Relaxed structures from a DFT study of these cases:
- dichlorobis(cyclopentadienyl)hafnium adsorbed on a full inhibitor layer of bis(dimethylamino)dimethylsilane (bound by SiMe2(NMe2)2 + H* → SiC4H12N* + C2H7N; 2.1 per nm²) on amorphous SiO2 with 4.1 OH per nm²
- the reaction O-H* + HfCp2Cl2 → O-Hf(C5H5)2Cl* + HCl (HfCp2Cl2 = dichlorobis(cyclopentadienyl)hafnium) at a full inhibitor layer of bis(dimethylamino)dimethylsilane (bound by SiMe2(NMe2)2 + H* → SiC4H12N* + C2H7N; 2.1 per nm²) on amorphous SiO2 with 4.1 OH per nm²
- the reaction O-H* + HfCp2Cl2 → O-Hf(C5H5)Cl2* + CpH (HfCp2Cl2 = dichlorobis(cyclopentadienyl)hafnium) at a full inhibitor layer of bis(dimethylamino)dimethylsilane (bound by SiMe2(NMe2)2 + H* → SiC4H12N* + C2H7N; 2.1 per nm²) on amorphous SiO2 with 4.1 OH per nm²
- the reaction O-[C4H12NSi]* + HfCp2Cl2 → O-Hf(C5H5)2Cl* + [C4H12NSi]Cl (HfCp2Cl2 = dichlorobis(cyclopentadienyl)hafnium) at a full inhibitor layer of bis(dimethylamino)dimethylsilane (bound by SiMe2(NMe2)2 + H* → SiC4H12N* + C2H7N; 2.1 per nm²) on amorphous SiO2 with 4.1 OH per nm²
- dichlorobis(cyclopentadienyl)hafnium adsorbed on a full inhibitor layer of bis(dimethylamino)dimethylsilane (bound by SiMe2(NMe2)2 + H* → SiC4H12N* + C2H7N; 2.1 per nm²), less one molecule per cell, on amorphous SiO2 with 4.1 OH per nm²
- the reaction O-H* + HfCp2Cl2 → O-Hf(C5H5)2Cl* + HCl (HfCp2Cl2 = dichlorobis(cyclopentadienyl)hafnium) at a full inhibitor layer of bis(dimethylamino)dimethylsilane (bound by SiMe2(NMe2)2 + H* → SiC4H12N* + C2H7N; 2.1 per nm²), less one molecule per cell, on amorphous SiO2 with 4.1 OH per nm²
- the reaction O-H* + HfCp2Cl2 → O-Hf(C5H5)Cl2* + CpH (HfCp2Cl2 = dichlorobis(cyclopentadienyl)hafnium) at a full inhibitor layer of bis(dimethylamino)dimethylsilane (bound by SiMe2(NMe2)2 + H* → SiC4H12N* + C2H7N; 2.1 per nm²), less one molecule per cell, on amorphous SiO2 with 4.1 OH per nm²
- the reaction O-[C4H12NSi]* + HfCp2Cl2 → O-Hf(C5H5)2Cl* + [C4H12NSi]Cl (HfCp2Cl2 = dichlorobis(cyclopentadienyl)hafnium) at a full inhibitor layer of bis(dimethylamino)dimethylsilane (bound by SiMe2(NMe2)2 + H* → SiC4H12N* + C2H7N; 2.1 per nm²), less one molecule per cell, on amorphous SiO2 with 4.1 OH per nm²

They can include metastable forms and reference structures, such as a clean host or a free molecule. Learned potentials proposed many of the starting structures, and made any amorphous part.

A slab (C22Cl2H55HfN3O60Si32), relaxed in r2SCAN+rVV10 with the first 34 atoms held:
175
Lattice="12.0481 0 0 -0.1842 12.0409 0 0 0 30" pbc="T T F"
H 6.495 8.504 6
H 1.397 2.37 6.221
H 5.891 4.253 6.189
H 11.44 11.547 6.236
O 0.269 11.591 6.618
O 0.771 2.226 6.933
O 8.161 3.645 7.092
H 10.633 4.226 7.212
Si 6.606 3.958 7.436
Si 6.571 8.685 7.449
Si 0.771 0.764 7.654
O 7.192 10.182 7.744
H 2.94 4.14 7.884
Si 9.444 3.98 8.027
O 5.941 2.668 8.148
O 7.549 7.546 8.092
O 5.076 8.57 8.086
O 2.237 0.405 8.21
O 6.488 5.182 8.481
O 9.145 0.083 8.704
O 11.695 0.874 8.784
O 9.067 5.368 8.81
O 3.884 10.753 8.875
O 9.703 2.679 8.951
Si 7.654 6.183 8.968
Si 7.948 10.878 9.001
Si 3.326 0.06 9.346
Si 10.2 1.178 9.301
Si 4.285 9.267 9.312
O 8.806 9.659 9.647
O 2.968 8.441 9.835
O 6.863 11.426 10.101
O 5.329 9.28 10.562
O 2.308 11.819 10.685
Si 3.009 4.296 9.336
O 3.007 5.892 9.477
O 4.472 1.162 9.661
Si 5.365 2.514 9.666
O 4.38 3.743 9.991
O 1.798 3.607 10.17
O 7.307 6.464 10.515
Si 2.846 7.026 10.583
O 6.539 2.618 10.794
O 10.355 1.099 10.903
Si 9.188 9.475 11.215
O 1.41 6.806 11.302
O 10.667 10.03 11.454
O 11.735 3.255 11.59
O 4.134 7.039 11.584
Si 1.3 3.322 11.689
O 9.017 7.965 11.735
Si 7.099 11.492 11.702
O 9.05 3.162 11.804
Si 4.986 8.395 11.917
O 7.988 0.848 12.015
Si 10.459 2.339 11.954
Si 7.616 2.417 11.993
Si 7.687 7.061 11.96
Si 2.006 0.305 12.13
O 8.139 10.332 12.111
O 1.993 1.939 12.228
O 0.306 11.865 12.325
O 6.417 7.935 12.524
O 1.674 4.592 12.661
Si 11.437 10.618 12.745
O 5.843 11.373 12.72
Si 1.137 6.135 12.76
O 4.014 9.258 12.875
O 8.026 5.902 13.009
H 5.094 5.523 13.22
O 0.334 9.394 13.213
O 11.661 6.177 13.319
O 2.734 11.613 13.258
O 10.735 1.781 13.438
O 7.066 2.704 13.488
O 1.902 7.176 13.769
O 10.361 11.193 13.829
H 5.175 3.913 13.923
Si 3.356 10.279 13.949
C 4.856 4.938 14.109
H 3.768 4.948 14.207
Si 1.121 8.517 14.324
H 7.846 10.175 14.256
Si 5.919 11.315 14.369
Si 10.273 0.641 14.481
Si 8.492 5.756 14.562
O 8.707 0.919 14.774
O 9.173 4.318 14.814
Si 7.372 1.839 14.855
Si 11.243 6.573 14.869
O 9.652 6.864 14.874
O 2.278 9.495 14.877
O 7.105 10.331 14.853
O 4.531 10.734 14.948
O 6.171 0.76 14.988
O -0.027 7.959 15.318
H 8.721 3.792 15.505
O 7.213 6.021 15.506
Si 5.606 5.679 15.628
H 5.179 8.089 15.639
H 3.676 7.184 15.809
O 11.085 0.725 15.862
O 11.744 5.425 15.857
H 4 3.286 16.033
H 1.6 0.845 16.12
O 7.443 2.796 16.136
C 4.721 7.222 16.122
H 10.226 9.542 16.241
H 6.649 3.434 16.414
H 2.605 11.62 16.455
H 8.906 10.629 16.676
C 1.905 0.092 16.848
H 1.458 3.283 16.899
N 5.564 4.427 16.882
C 4.307 3.679 17.004
C 9.897 10.278 16.977
H 6.603 10.04 17.098
N 0.651 11.18 17.072
Si 11.062 11.717 17.142
H 11.871 2.706 17.155
H 4.752 7.402 17.198
H 2.18 6.3 17.291
H 3.5 4.305 17.404
H 5.225 0.353 17.508
C 0.58 3.389 17.54
Si 0.005 5.143 17.463
H 1.85 9.512 17.512
H 4.449 2.838 17.686
H 9.146 6.724 17.728
H 2.21 0.613 17.773
H 4.022 10.322 17.805
H 7.862 0.51 17.885
H 9.773 9.778 17.941
H 8.953 4.148 18.018
C 1.341 6.325 17.99
H 0.99 7.356 18.028
C 6.131 9.618 17.971
C 1.052 10.111 17.966
H 6.921 5.478 18.107
H 10.704 7.462 18.108
C 6.033 4.854 18.209
H 0.209 9.447 18.165
C 4.767 9.762 18.345
C 5.71 0.639 18.429
N 10.648 5.382 18.415
C 10.004 6.682 18.418
H 0.861 3.081 18.549
C 7.108 0.721 18.627
H 9.955 1.238 18.562
C 10.827 0.595 18.707
H 5.265 5.428 18.741
H 6.291 3.976 18.808
C 9.739 4.311 18.771
H 10.282 3.376 18.897
H 7.787 8.488 18.919
C 6.746 8.766 18.909
H 1.422 10.487 18.935
H 1.714 6.061 18.982
H 11.647 1.222 19.057
H 9.645 6.938 19.423
C 4.553 9.007 19.516
H 10.395 11.927 19.501
C 5.076 0.977 19.645
H 9.242 4.539 19.722
H 4.013 0.968 19.837
C 5.783 8.407 19.881
C 7.334 1.165 19.955
H 3.63 8.943 20.07
Hf 6.12 10.898 20.081
H 8.297 1.301 20.419
C 6.086 1.315 20.585
H 5.961 7.818 20.768
Cl 8.303 10.48 20.999
H 5.92 1.584 21.616
Cl 4.827 10.775 22.092

A slab (C22Cl2H55HfN3O60Si32), relaxed in r2SCAN+rVV10 with the first 34 atoms held:
175
Lattice="12.0481 0 0 -0.1842 12.0409 0 0 0 30" pbc="T T F"
H 6.495 8.504 6
H 1.397 2.37 6.221
H 5.891 4.253 6.189
H 11.44 11.547 6.236
O 0.269 11.591 6.618
O 0.771 2.226 6.933
O 8.161 3.645 7.092
H 10.633 4.226 7.212
Si 6.606 3.958 7.436
Si 6.571 8.685 7.449
Si 0.771 0.764 7.654
O 7.192 10.182 7.744
H 2.94 4.14 7.884
Si 9.444 3.98 8.027
O 5.941 2.668 8.148
O 7.549 7.546 8.092
O 5.076 8.57 8.086
O 2.237 0.405 8.21
O 6.488 5.182 8.481
O 9.145 0.083 8.704
O 11.695 0.874 8.784
O 9.067 5.368 8.81
O 3.884 10.753 8.875
O 9.703 2.679 8.951
Si 7.654 6.183 8.968
Si 7.948 10.878 9.001
Si 3.326 0.06 9.346
Si 10.2 1.178 9.301
Si 4.285 9.267 9.312
O 8.806 9.659 9.647
O 2.968 8.441 9.835
O 6.863 11.426 10.101
O 5.329 9.28 10.562
O 2.308 11.819 10.685
Si 3.009 4.297 9.336
O 3.01 5.893 9.475
O 4.472 1.162 9.661
Si 5.365 2.514 9.668
O 4.379 3.743 9.991
O 1.798 3.611 10.17
O 7.305 6.467 10.514
Si 2.847 7.027 10.582
O 6.531 2.619 10.805
O 10.351 1.097 10.901
Si 9.192 9.473 11.212
O 1.412 6.809 11.301
O 10.675 10.022 11.44
O 11.729 3.258 11.58
O 4.134 7.039 11.585
Si 1.293 3.324 11.687
O 9.018 7.964 11.735
Si 7.103 11.487 11.705
O 9.043 3.161 11.804
Si 10.454 2.341 11.947
Si 4.985 8.397 11.918
O 7.987 0.846 12.012
Si 7.612 2.413 12.001
Si 7.684 7.064 11.958
Si 2.007 0.309 12.128
O 8.15 10.333 12.111
O 1.988 1.943 12.228
O 0.308 11.865 12.316
O 6.415 7.938 12.525
O 1.659 4.592 12.666
Si 11.45 10.608 12.728
O 5.86 11.36 12.738
Si 1.13 6.137 12.758
O 4.008 9.26 12.873
O 8.021 5.903 13.005
O 0.357 9.388 13.184
H 5.022 5.541 13.265
O 11.649 6.199 13.303
O 2.735 11.619 13.257
O 10.739 1.775 13.425
O 7.074 2.687 13.505
O 1.899 7.167 13.775
O 10.38 11.173 13.822
H 5.176 3.908 13.902
Si 3.354 10.282 13.948
C 4.831 4.913 14.137
H 3.746 4.885 14.269
Si 1.124 8.518 14.314
H 7.86 10.166 14.312
Si 5.929 11.296 14.39
Si 10.294 0.626 14.463
Si 8.493 5.735 14.552
O 8.726 0.883 14.763
O 9.192 4.296 14.758
Si 7.399 1.811 14.863
Si 11.236 6.586 14.857
O 9.641 6.851 14.888
O 2.274 9.499 14.877
O 7.098 10.299 14.887
O 4.528 10.729 14.949
O 6.191 0.741 15.012
O -0.042 7.979 15.298
H 8.796 3.776 15.484
O 7.218 5.961 15.509
Si 5.609 5.63 15.653
H 5.232 8.044 15.669
O 11.126 0.731 15.828
O 11.765 5.441 15.832
H 3.709 7.176 15.866
H 4.123 3.139 15.995
H 1.631 0.858 16.06
O 7.502 2.748 16.16
C 4.759 7.19 16.163
H 10.325 9.557 16.298
H 6.73 3.401 16.429
H 2.636 11.665 16.5
H 1.543 3.358 16.625
H 8.978 10.643 16.657
C 1.935 0.167 16.847
N 5.588 4.369 16.897
H -0.035 2.714 17.001
C 4.41 3.5 16.984
C 9.96 10.304 17.003
N 0.683 11.273 17.144
H 4.812 7.373 17.237
Si 11.084 11.775 17.152
C 0.732 3.402 17.355
H 3.556 4.018 17.435
Si 0.107 5.14 17.417
H 2.342 6.148 17.396
H 7.065 9.851 17.376
H 4.643 2.633 17.61
H 8.888 4.871 17.584
H 1.929 9.653 17.611
H 4.496 10.548 17.603
H 2.233 0.767 17.724
H 9.961 3.479 17.777
H 1.144 7.373 17.775
H 6.655 0.675 17.922
C 1.424 6.334 17.959
H 9.805 9.83 17.976
C 6.375 9.486 18.121
C 1.105 10.228 18.053
C 9.65 4.418 18.235
C 5.992 4.805 18.241
H 6.814 5.519 18.175
C 5.015 9.853 18.244
H 1.114 3.048 18.314
H 9.697 7.128 18.274
H 0.282 9.538 18.251
H 9.749 1.16 18.423
N 10.783 5.304 18.432
C 10.731 0.725 18.631
H 6.325 3.942 18.827
H 5.161 5.286 18.772
H 4.15 0.382 18.879
H 11.408 1.54 18.887
C 6.359 0.721 18.961
H 1.656 6.222 19.02
C 10.37 6.591 18.963
H 1.453 10.624 19.022
C 6.646 8.497 19.101
H 9.168 4.182 19.192
H 11.233 7.228 19.158
H 7.604 8.037 19.281
C 4.462 9.136 19.327
H 10.624 0.076 19.504
C 5.036 0.572 19.465
H 3.452 9.217 19.7
C 5.474 8.286 19.848
H 9.838 6.458 19.912
H 8.275 1.11 20.023
C 7.206 0.982 20.062
Hf 6.166 10.667 20.305
H 5.373 7.641 20.706
Cl 8.503 10.35 20.786
C 5.081 0.724 20.865
C 6.426 0.961 21.238
H 4.247 0.626 21.541
H 6.794 1.064 22.246
Cl 5.272 10.06 22.441

A slab (C22Cl2H55HfN3O60Si32), relaxed in r2SCAN+rVV10 with the first 34 atoms held:
175
Lattice="12.0481 0 0 -0.1842 12.0409 0 0 0 30" pbc="T T F"
H 6.495 8.504 6
H 1.397 2.37 6.221
H 5.891 4.253 6.189
H 11.44 11.547 6.235
O 0.269 11.591 6.618
O 0.771 2.226 6.933
O 8.161 3.645 7.092
H 10.633 4.226 7.212
Si 6.606 3.958 7.436
Si 6.571 8.685 7.449
Si 0.771 0.764 7.654
O 7.192 10.182 7.744
H 2.94 4.14 7.884
Si 9.444 3.98 8.027
O 5.941 2.668 8.148
O 7.549 7.546 8.092
O 5.076 8.57 8.086
O 2.237 0.405 8.21
O 6.488 5.182 8.481
O 9.145 0.083 8.704
O 11.695 0.874 8.784
O 9.067 5.368 8.81
O 3.884 10.753 8.875
O 9.703 2.679 8.951
Si 7.654 6.183 8.968
Si 7.948 10.878 9.001
Si 3.326 0.06 9.346
Si 10.2 1.178 9.301
Si 4.285 9.267 9.312
O 8.806 9.659 9.647
O 2.968 8.441 9.835
O 6.863 11.426 10.101
O 5.329 9.28 10.562
O 2.308 11.819 10.685
Si 2.998 4.291 9.334
O 2.99 5.889 9.46
O 4.474 1.163 9.662
Si 5.366 2.518 9.681
O 4.371 3.744 9.988
O 1.785 3.601 10.168
O 7.302 6.476 10.508
Si 2.844 7.018 10.573
O 10.312 1.094 10.909
O 6.501 2.626 10.863
Si 9.185 9.477 11.216
O 1.409 6.793 11.296
O 10.66 10.036 11.462
O 11.718 3.232 11.599
O 4.143 7.01 11.565
Si 1.286 3.309 11.687
O 9.006 7.97 11.749
Si 7.083 11.497 11.698
O 9.014 3.145 11.845
Si 4.986 8.371 11.898
Si 10.429 2.33 11.971
Si 7.677 7.057 11.957
Si 2.001 0.301 12.125
O 7.906 0.86 12.114
Si 7.566 2.441 12.091
O 8.145 10.353 12.106
O 1.991 1.934 12.229
O 0.294 11.882 12.33
O 6.416 7.94 12.521
O 1.672 4.574 12.661
O 5.8 11.305 12.663
Si 1.137 6.116 12.754
O 3.997 9.227 12.838
Si 11.433 10.628 12.75
O 7.988 5.872 12.982
O 0.359 9.411 13.18
O 2.741 11.588 13.224
O 11.667 6.147 13.331
O 10.722 1.762 13.451
O 7.065 2.775 13.614
O 1.897 7.164 13.752
O 10.359 11.19 13.85
Si 3.363 10.254 13.911
H 7.809 10.114 14.105
Si 1.128 8.519 14.288
Si 5.92 11.286 14.304
Si 10.254 0.636 14.507
Si 8.518 5.701 14.508
O 9.245 4.252 14.584
H 4.433 5.365 14.565
O 8.711 0.976 14.846
O 9.632 6.857 14.83
O 2.313 9.454 14.841
O 7.165 10.371 14.777
O 6.16 0.733 14.899
Si 11.221 6.601 14.856
H 5.22 8.126 14.926
O 4.542 10.713 14.904
Si 7.342 1.841 14.95
H 1.38 0.755 15.236
O -0.054 7.994 15.258
H 9.729 4.096 15.415
H 5.123 4.023 15.476
O 7.316 5.894 15.526
C 4.672 5.011 15.574
H 2.667 11.983 15.782
O 11.047 0.71 15.9
H 4.455 2.018 16.047
O 11.633 5.508 15.951
C 5.362 7.936 15.989
C 1.867 0.288 16.092
H 3.73 4.919 16.111
H 2.405 6.652 16.224
H 1.798 3.499 16.292
Si 5.908 6.196 16.297
O 7.199 2.503 16.437
H 6.099 8.656 16.351
H 4.409 8.139 16.488
H 9.436 10.244 16.517
N 0.887 11.219 16.59
H 2.028 1.066 16.85
H 8.358 3.148 16.915
H 10.877 9.326 16.885
H 7.199 11.141 16.851
H 0.318 2.925 17.046
C 4.405 1.873 17.113
Si 11.359 11.709 17.09
C 1.166 3.599 17.179
C 1.876 6.643 17.177
H 2.478 9.971 17.181
C 10.288 10.189 17.198
Si 0.554 5.337 17.296
H 1.443 7.633 17.324
H 4.322 11.703 17.279
H 9.28 0.916 17.373
Cl 9.523 3.666 17.522
C 1.595 10.456 17.608
H 8.331 6.333 17.72
C 4.446 0.623 17.765
C 7.385 11.604 17.807
H 4.363 3.94 17.921
H 1.747 3.267 18.04
N 6.271 5.981 17.975
H 2.605 6.498 17.975
H 0.945 9.673 18.009
C 8.613 0.48 18.095
C 4.332 2.88 18.096
H 11.268 7.557 18.206
H 9.892 10.011 18.2
Hf 6.524 1.729 18.345
C 7.541 6.516 18.446
H 1.926 11.08 18.454
H 4.278 5.816 18.628
H 7.489 7.602 18.642
C 11.711 0.648 18.677
H 11.121 1.564 18.663
H 0.709 0.936 18.819
N 11.763 5.592 18.762
C 5.231 6.235 18.95
C 6.694 11.355 19.01
C 11.206 6.891 19.07
H 5.072 7.312 19.134
H 5.854 10.687 19.123
C 4.342 0.862 19.162
H 10.146 6.81 19.341
C 4.27 2.253 19.362
H 7.824 6.018 19.379
H 11.406 0.062 19.546
C 8.551 0.807 19.459
H -0.047 3.665 19.555
C 11.586 4.635 19.831
H 4.325 0.112 19.937
H 5.492 5.767 19.906
H 11.729 7.376 19.908
C 7.455 0.108 20.025
H 9.173 1.524 19.967
Cl 7.037 3.404 19.99
H 10.523 4.489 20.063
H 4.239 2.757 20.314
H 0.039 4.97 20.751
H 7.126 0.174 21.052

A slab (C12H45N3O60Si32), relaxed in r2SCAN+rVV10 with the first 34 atoms held:
152
Lattice="12.0481 0 0 -0.1842 12.0409 0 0 0 27.5" pbc="T T F"
H 6.495 8.504 6
H 1.397 2.37 6.221
H 5.891 4.253 6.189
H 11.44 11.547 6.235
O 0.269 11.591 6.618
O 0.771 2.226 6.933
O 8.161 3.645 7.092
H 10.633 4.226 7.212
Si 6.606 3.958 7.436
Si 6.571 8.685 7.449
Si 0.771 0.764 7.654
O 7.192 10.182 7.743
H 2.94 4.14 7.884
Si 9.444 3.98 8.027
O 5.941 2.668 8.148
O 7.549 7.546 8.092
O 5.076 8.57 8.086
O 2.237 0.405 8.21
O 6.488 5.182 8.481
O 9.145 0.083 8.704
O 11.695 0.874 8.784
O 9.067 5.368 8.81
O 3.884 10.753 8.875
O 9.703 2.679 8.951
Si 7.654 6.183 8.968
Si 7.948 10.878 9
Si 3.326 0.06 9.347
Si 10.2 1.178 9.301
Si 4.285 9.267 9.312
O 8.806 9.659 9.647
O 2.968 8.441 9.835
O 6.863 11.426 10.101
O 5.329 9.28 10.562
O 2.308 11.819 10.685
Si 3.018 4.303 9.336
O 3.021 5.897 9.481
O 4.475 1.163 9.663
Si 5.368 2.514 9.667
O 4.387 3.745 9.991
O 1.808 3.616 10.17
O 7.317 6.459 10.522
Si 2.851 7.029 10.591
O 6.553 2.63 10.79
O 10.336 1.069 10.9
Si 9.195 9.473 11.214
O 1.411 6.807 11.302
O 11.735 3.239 11.546
O 10.679 10.013 11.456
O 4.132 7.042 11.601
Si 1.301 3.323 11.683
O 9.012 7.964 11.743
Si 7.098 11.482 11.706
Si 10.489 2.3 11.937
O 9.071 3.146 11.861
Si 4.968 8.413 11.922
O 7.973 0.85 12.019
Si 7.602 2.411 12.007
Si 7.66 7.091 11.965
Si 2.005 0.304 12.132
O 8.164 10.347 12.108
O 1.985 1.94 12.222
O 0.301 11.862 12.308
O 6.413 7.993 12.506
O 1.641 4.591 12.666
Si 11.447 10.61 12.745
O 5.86 11.352 12.735
Si 1.119 6.141 12.76
O 3.979 9.283 12.851
O 7.928 5.963 13.068
O 0.348 9.394 13.217
O 11.632 6.21 13.296
O 2.72 11.621 13.271
O 10.782 1.775 13.423
O 7.079 2.741 13.502
H 9.33 3.898 13.566
O 1.885 7.164 13.782
O 10.378 11.19 13.836
Si 3.354 10.287 13.959
Si 1.121 8.514 14.336
H 7.926 10.266 14.363
Si 5.942 11.307 14.392
Si 10.31 0.646 14.482
O 9.32 4.243 14.469
Si 8.533 5.66 14.543
H 4.79 6.83 14.614
O 8.746 0.938 14.751
Si 7.403 1.856 14.864
Si 11.24 6.567 14.867
O 9.636 6.795 14.949
O 2.287 9.484 14.886
O 7.116 10.307 14.884
O 4.542 10.733 14.941
O 6.224 0.757 14.98
H 5.843 8.152 15.14
O -0.046 7.959 15.315
C 5.2 7.343 15.489
O 7.38 5.538 15.651
O 11.155 0.761 15.837
O 11.774 5.398 15.803
H 4.367 7.795 16.035
H 1.995 3.533 16.052
H 7.513 3.712 16.075
H 4.645 4.233 16.119
H 1.84 0.688 16.2
O 7.384 2.758 16.186
H 10.04 9.737 16.432
H 0.536 2.639 16.466
Si 6.105 6.142 16.569
H 2.681 11.363 16.661
C 1.255 3.369 16.842
H 7.478 8.517 16.861
C 5.044 4.692 17.028
H 2.331 6.447 17
H 8.854 10.939 16.961
C 1.819 11.964 16.96
H 10.111 3.507 17.129
N 0.645 11.111 17.086
Si 0.405 4.96 17.247
C 9.837 10.51 17.177
Si 11.134 11.838 17.183
H 1.767 9.403 17.533
H 5.582 3.912 17.567
H 4.196 5.014 17.635
H 1.77 2.939 17.702
H 9.207 4.933 17.661
C 1.608 6.264 17.801
C 7.583 8.051 17.843
H 2.268 0.427 17.902
H 0.051 9.288 17.94
C 0.911 9.959 17.93
C 9.948 4.18 17.974
N 6.712 6.898 17.972
H 1.111 7.21 18.017
H 8.641 7.779 17.972
H 9.766 10.026 18.154
N 11.193 4.797 18.399
H 11.708 1.799 18.622
H 7.339 8.811 18.596
C 11.089 0.901 18.662
H 10.048 1.221 18.741
H 2.168 5.962 18.689
H 9.504 3.596 18.788
H 1.152 10.232 18.972
H 6.1 5.437 19.348
C 6.767 6.296 19.287
H 10.326 6.498 19.334
C 11.02 5.667 19.542
H 7.781 5.957 19.545
H 11.339 0.359 19.579
H -0.076 6.096 19.855
H 6.457 7.019 20.052
H 10.609 5.107 20.391

A slab (C22Cl2H55HfN3O60Si32), relaxed in r2SCAN+rVV10 with the first 34 atoms held:
175
Lattice="12.0481 0 0 -0.1842 12.0409 0 0 0 30" pbc="T T F"
H 6.495 8.504 6
H 1.397 2.37 6.221
H 5.891 4.253 6.189
H 11.44 11.547 6.235
O 0.269 11.591 6.618
O 0.771 2.226 6.933
O 8.161 3.645 7.092
H 10.633 4.226 7.212
Si 6.606 3.958 7.436
Si 6.571 8.685 7.449
Si 0.771 0.764 7.654
O 7.192 10.182 7.744
H 2.94 4.14 7.884
Si 9.444 3.98 8.027
O 5.941 2.668 8.148
O 7.549 7.546 8.092
O 5.076 8.57 8.086
O 2.237 0.405 8.21
O 6.488 5.182 8.481
O 9.145 0.083 8.704
O 11.695 0.874 8.784
O 9.067 5.368 8.81
O 3.884 10.753 8.875
O 9.703 2.679 8.951
Si 7.654 6.183 8.968
Si 7.948 10.878 9.001
Si 3.326 0.06 9.346
Si 10.2 1.178 9.301
Si 4.285 9.267 9.312
O 8.806 9.659 9.647
O 2.968 8.441 9.835
O 6.863 11.426 10.101
O 5.329 9.28 10.562
O 2.308 11.819 10.685
Si 3.003 4.292 9.337
O 2.987 5.887 9.48
O 4.48 1.164 9.668
Si 5.379 2.519 9.692
O 4.377 3.743 9.99
O 1.786 3.594 10.162
O 7.296 6.482 10.502
Si 2.837 7.024 10.588
O 10.307 1.082 10.91
O 6.516 2.647 10.887
Si 9.2 9.487 11.209
O 1.399 6.785 11.315
O 10.682 10.035 11.433
O 11.725 3.211 11.607
O 4.132 7.024 11.583
Si 1.296 3.3 11.683
O 9.018 7.979 11.731
Si 7.081 11.479 11.702
Si 7.67 7.095 11.936
Si 4.968 8.395 11.907
Si 10.467 2.275 11.999
O 9.046 3.118 11.978
Si 2.01 0.3 12.129
O 7.906 0.849 12.082
Si 7.559 2.414 12.138
O 8.173 10.363 12.104
O 1.999 1.931 12.225
O 0.308 11.864 12.316
O 6.415 7.972 12.498
O 1.687 4.56 12.658
Si 11.462 10.597 12.729
O 5.816 11.28 12.682
Si 1.145 6.097 12.773
O 3.945 9.27 12.795
O 8.004 5.918 12.964
O 0.377 9.363 13.13
O 2.741 11.621 13.251
O 11.688 6.078 13.398
O 10.79 1.716 13.475
O 7.102 2.73 13.676
H 9.213 3.835 13.824
O 1.911 7.145 13.764
Si 3.351 10.271 13.917
O 10.408 11.137 13.853
H 7.872 10.138 14.181
Si 1.138 8.506 14.272
Si 5.938 11.235 14.333
H 4.427 7.073 14.437
Si 10.297 0.575 14.528
Si 8.493 5.772 14.501
O 8.74 0.895 14.747
O 9.197 4.317 14.661
H 5.595 8.366 14.826
O 2.279 9.481 14.839
O 7.112 10.218 14.769
O 6.182 0.683 14.91
Si 11.236 6.583 14.908
O 9.647 6.869 14.867
O 4.54 10.679 14.913
Si 7.389 1.759 15.02
C 4.935 7.609 15.242
O -0.034 7.983 15.25
H 1.475 1.06 15.473
O 7.26 6 15.473
H 2.973 0.178 15.806
H 4.424 4.641 15.787
H 4.175 8.12 15.835
O 11.079 0.646 15.925
O 11.636 5.551 16.07
C 2.029 0.517 16.24
H 1.943 3.676 16.168
Si 5.931 6.488 16.296
H 9.994 9.827 16.293
H 2.529 6.726 16.369
O 7.341 2.373 16.5
H 4.599 2.242 16.696
C 4.964 4.96 16.684
N 1.074 11.429 16.728
H 8.204 4.394 16.784
H 2.289 1.218 17.043
H 5.65 4.161 16.958
H 0.683 2.929 17.135
C 1.434 3.72 17.135
H 8.482 7.54 17.054
Si 11.457 11.672 17.114
H 11.363 9.223 17.202
C 10.615 10.015 17.171
H 2.708 10.197 17.225
H 4.798 11.689 17.167
Si 0.653 5.383 17.328
C 1.917 6.744 17.273
H 10.458 3.209 17.449
H 1.457 7.73 17.353
H 7.618 9.044 17.369
H 4.23 5.093 17.479
Cl 7.831 11.613 17.521
C 4.756 1.799 17.664
H 9.148 5.534 17.713
N 6.505 7.268 17.723
C 7.754 8.013 17.712
C 1.836 10.662 17.699
C 8.66 4.551 17.755
C 4.963 0.426 17.913
H 2.174 3.488 17.903
C 9.653 3.507 18.103
H 2.583 6.626 18.132
H 1.225 9.864 18.127
H 9.978 9.936 18.052
H 10.791 7.203 18.202
H 5.302 8.938 18.273
Hf 7.097 1.564 18.396
H 2.201 11.286 18.53
H 4.579 7.348 18.569
C 5.52 7.902 18.581
H 8.177 8.053 18.724
C 11.475 0.465 18.765
H 11.827 1.498 18.761
N 11.819 5.468 18.8
C 4.835 2.482 18.904
C 7.694 4.527 18.888
H 6.854 5.202 18.959
H 10.447 0.435 19.126
H 4.736 3.545 19.054
C 11.094 6.683 19.114
C 5.155 0.256 19.303
C 9.366 3.008 19.329
H -0.147 11.956 19.489
H 5.877 7.936 19.618
H 0.629 3.784 19.712
H 10.184 6.451 19.681
H 11.688 7.388 19.717
C 8.14 3.65 19.823
H 5.213 11.371 19.8
C 5.073 1.523 19.915
H 9.934 2.288 19.889
C 0.148 4.725 19.982
Cl 7.968 0.698 20.579
H 11.307 4.481 20.576
H 0.834 5.289 20.633
H 7.712 3.474 20.8
H 5.23 1.726 20.962
